Relaxed crystal structures

Ca2Sn3O8 (C2/m), relaxed in r2SCAN:
{"group": "C2/m", "cell": {"a": 11.362, "b": 6.349, "c": 5.335, "beta": 110.6}, "sites": [["Ca", "4i", 0.2803, 0, 0.8453], ["Sn", "2a", 0, 0, 0], ["Sn", "4h", 0, 0.2619, 0.5], ["O", "4i", 0.1013, 0, 0.4136], ["O", "4i", 0.392, 0, 0.5585], ["O", "8j", 0.1089, 0.2206, 0.8972]]}

Ba3Sn2O7 (I4/mmm), relaxed in r2SCAN:
{"group": "I4/mmm", "cell": {"a": 4.148, "c": 21.564}, "sites": [["Ba", "2a", 0, 0, 0], ["Ba", "4e", 0, 0, 0.1853], ["Sn", "4e", 0, 0, 0.4038], ["O", "2b", 0, 0, 0.5], ["O", "4e", 0, 0, 0.3084], ["O", "8g", 0, 0.5, 0.0952]]}

Ba2SnO4 (I4/mmm), relaxed in r2SCAN:
{"group": "I4/mmm", "cell": {"a": 4.158, "c": 13.315}, "sites": [["Ba", "4e", 0, 0, 0.3539], ["Sn", "2a", 0, 0, 0], ["O", "4c", 0, 0.5, 0], ["O", "4e", 0, 0, 0.1552]]}

Sn5O2(PO4)2 (P-1), relaxed in r2SCAN:
{"group": "P-1", "cell": {"a": 7.209, "b": 7.233, "c": 12.994, "alpha": 88.56, "beta": 86.54, "gamma": 61.73}, "sites": [["Sn", "2i", -0.0023, 0.3064, 0.3349], ["Sn", "2i", 0.062, 0.7664, 0.3684], ["Sn", "2i", 0.1964, 0.194, 0.8819], ["Sn", "2i", 0.325, 0.6928, 0.1249], ["Sn", "2i", 0.4432, 0.7828, 0.6414], ["P", "2i", 0.0617, 0.8029, 0.8954], ["P", "2i", 0.4768, 0.2385, 0.6223], ["O", "2i", 0.061, 0.7084, 0.212], ["O", "2i", 0.0792, 0.7089, 0.0062], ["O", "2i", 0.1112, 0.6266, 0.8172], ["O", "2i", 0.1154, 0.9093, 0.6494], ["O", "2i", 0.1673, 0.025, 0.1144], ["O", "2i", 0.2232, 0.8839, 0.8808], ["O", "2i", 0.3194, 0.4737, 0.6134], ["O", "2i", 0.3473, 0.7908, 0.3051], ["O", "2i", 0.3582, 0.1197, 0.6655], ["O", "2i", 0.4105, 0.8519, 0.4824]]}

Ca2SnO4 (Pbam), relaxed in r2SCAN:
{"group": "Pbam", "cell": {"a": 5.743, "b": 9.717, "c": 3.266}, "sites": [["Ca", "4g", 0.0702, 0.3184, 0], ["Sn", "2b", 0, 0, 0.5], ["O", "4g", 0.2274, 0.0483, 0], ["O", "4h", 0.1357, 0.8073, 0.5]]}
